Relaxed surfaces of La2GaGe2 (Immm)

Miller indices refer to the conventional cell with roughly a = 9.4 Å, b = 5.8 Å, c = 4.3 Å. A slab's termination, or an adsorbate's site, needn't be the most stable one. Unless it was free, the lattice is the bulk crystal's, which may come from another functional.

A (211) slab (4 Ga, 8 Ge and 8 La atoms), relaxed in r2SCAN+rVV10:
20
Lattice="5.9446 0 0 1.5268 7.3054 0 0 0 25.2642" pbc="T T F"
Ge 4.398 0.288 7.95
La 1.433 4.892 8.275
La 1.381 1.058 8.569
Ga 4.56 2.766 8.703
Ge 4.44 5.662 8.925
Ge 2.742 3.116 10.536
La 4.369 0.339 11.112
Ga 2.826 5.81 11.167
La 5.696 3.96 11.47
Ge 1.385 1.234 11.692
Ge 7.026 5.96 13.572
La 2.716 3.234 13.794
Ga 5.586 1.383 14.097
La 4.043 6.854 14.152
Ge 5.67 4.078 14.728
Ge 3.972 1.532 16.339
Ga 3.852 4.428 16.561
La 7.031 6.136 16.695
La 1.034 2.302 16.99
Ge 4.014 6.906 17.314

A (110) slab (6 Ga, 12 Ge and 12 La atoms), relaxed in r2SCAN+rVV10:
30
Lattice="5.9446 0 0 2.7865 8.0698 0 0 0 30.8789" pbc="T T F"
Ga 8.583 7.988 8.388
La 2.98 1.093 9.108
La 7.245 5.234 9.158
Ge 5.918 2.268 9.251
Ge 4.281 6.337 9.278
Ge 1.492 2.861 11.256
Ge 5.784 6.95 11.318
La 4.381 4.024 11.45
La 0.027 0.014 11.58
Ga 3.093 1.212 12.888
Ga 7.443 5.234 12.894
La 6.199 2.44 14.292
La 4.615 6.443 14.306
Ge 3.21 3.581 14.365
Ge 7.513 7.596 14.435
Ge 0.225 0.085 16.444
Ge 4.529 4.1 16.514
La 3.123 1.238 16.573
La 7.484 5.241 16.587
Ga 6.24 2.447 17.985
Ga 4.645 6.47 17.991
La 7.712 7.667 19.299
La 3.357 3.657 19.429
Ge 1.955 0.732 19.561
Ge 6.247 4.821 19.623
Ge 3.457 1.345 21.601
Ge 7.765 5.413 21.628
La 6.438 2.447 21.72
La 4.758 6.588 21.771
Ga 7.887 7.763 22.491

A (321) slab (12 Ga, 24 Ge and 24 La atoms), relaxed in r2SCAN+rVV10:
60
Lattice="10.5841 0 0 0.0587 11.8891 0 0 0 27.2591" pbc="T T F"
Ge 8.002 11.818 8.11
Ge 7.975 5.865 8.184
Ga 10.454 11.719 8.324
La 8.866 2.99 8.44
La 9.093 8.843 8.431
La 5.404 4.538 9.056
La 5.492 10.397 9.082
Ge 6.433 7.444 9.443
Ge 6.365 1.517 9.5
Ge 0.886 1.694 9.665
Ga 3.597 1.309 10.039
Ga 3.579 7.349 9.997
Ge 0.914 7.549 9.986
La 1.835 4.609 10.373
La 1.912 10.509 10.358
La 8.862 6.007 11.106
La 8.829 0.054 11.156
Ge 9.883 3.039 11.438
Ge 9.979 9.007 11.463
Ga 7.147 9.019 11.645
Ga 7.12 3.075 11.703
Ge 4.332 3.191 11.721
Ge 4.372 9.127 11.752
La 5.394 0.22 12.417
La 5.402 6.174 12.387
La 1.767 1.558 12.92
La 1.832 7.522 13.018
Ge 2.803 4.528 13.306
Ge 2.869 10.495 13.385
Ga 0.109 10.651 13.604
Ga 0.038 4.663 13.655
Ge 7.862 4.819 13.874
Ge 7.928 10.786 13.953
La 8.899 7.792 14.241
La 8.905 1.866 14.339
La 5.278 3.204 14.842
La 5.328 9.14 14.872
Ge 6.34 0.234 15.538
Ge 6.359 6.187 15.507
Ga 3.552 0.35 15.556
Ga 3.584 6.295 15.614
Ge 0.789 0.386 15.821
Ge 0.752 6.307 15.796
La 1.843 3.371 16.103
La 1.869 9.307 16.153
La 8.819 4.805 16.901
La 8.895 10.705 16.886
Ga 7.075 2.116 17.22
Ge 9.816 7.765 17.274
Ga 7.152 7.965 17.262
Ge 9.786 1.731 17.594
Ge 4.307 1.908 17.759
Ge 4.297 7.87 17.816
La 5.238 4.917 18.177
La 5.327 10.776 18.203
La 1.806 0.435 18.819
La 1.638 6.471 18.828
Ga 0.276 3.595 18.936
Ge 2.729 3.496 19.149
Ge 2.756 9.449 19.075

A (411) slab (6 Ga, 12 Ge and 12 La atoms), relaxed in r2SCAN+rVV10:
30
Lattice="7.4633 0 0 1.2994 8.4379 0 0 0 26.6574" pbc="T T F"
La 3.857 6.132 7.923
Ge 2.562 0.658 8.163
Ga 0.144 0.182 8.978
Ge 6.06 7.855 9.068
La 4.941 2.425 9.228
Ga 6.417 5.337 9.62
La 1.231 3.058 9.696
Ge 1.438 6.248 9.935
Ge 3.593 4.963 10.727
La 3.765 8.127 11.291
La 6.21 0.074 11.821
Ge 6.426 3.367 11.863
Ga 3.705 2.644 12.241
Ge 1.019 2.079 12.635
La 1.341 5.141 13.022
La 4.906 5.423 13.636
Ge 3.928 0.047 14.023
Ga 2.542 7.919 14.416
La 6.201 2.052 14.837
Ge 7.284 7.197 14.794
La 2.482 2.437 15.366
Ge 2.654 5.6 15.93
Ge 4.809 4.315 16.722
Ga 7.294 5.226 17.037
La 5.016 7.506 16.961
La 1.306 8.138 17.429
Ge 7.651 2.708 17.589
Ga 4.804 1.944 17.68
Ge 2.385 1.468 18.494
La 2.39 4.431 18.735

A (010) slab (4 Ga, 8 Ge and 8 La atoms), relaxed in r2SCAN+rVV10:
20
Lattice="4.3329 0 0 0 9.255 0 0 0 27.3704" pbc="T T F"
Ge 2.166 0 7.971
La 0 2.038 8.947
La 0 7.217 8.947
Ga 2.166 4.627 9.388
Ge 2.166 0 10.435
Ge 0 4.627 10.873
Ga 0 0 12.063
La 2.166 2.641 12.178
La 2.166 6.614 12.178
Ge 0 4.627 13.452
Ge 2.166 0 13.918
La 0 1.986 15.193
La 0 7.269 15.193
Ga 2.166 4.627 15.308
Ge 2.166 0 16.497
Ge 0 4.627 16.935
Ga 0 0 17.983
La 2.166 2.589 18.424
La 2.166 6.666 18.424
Ge 0 4.627 19.4
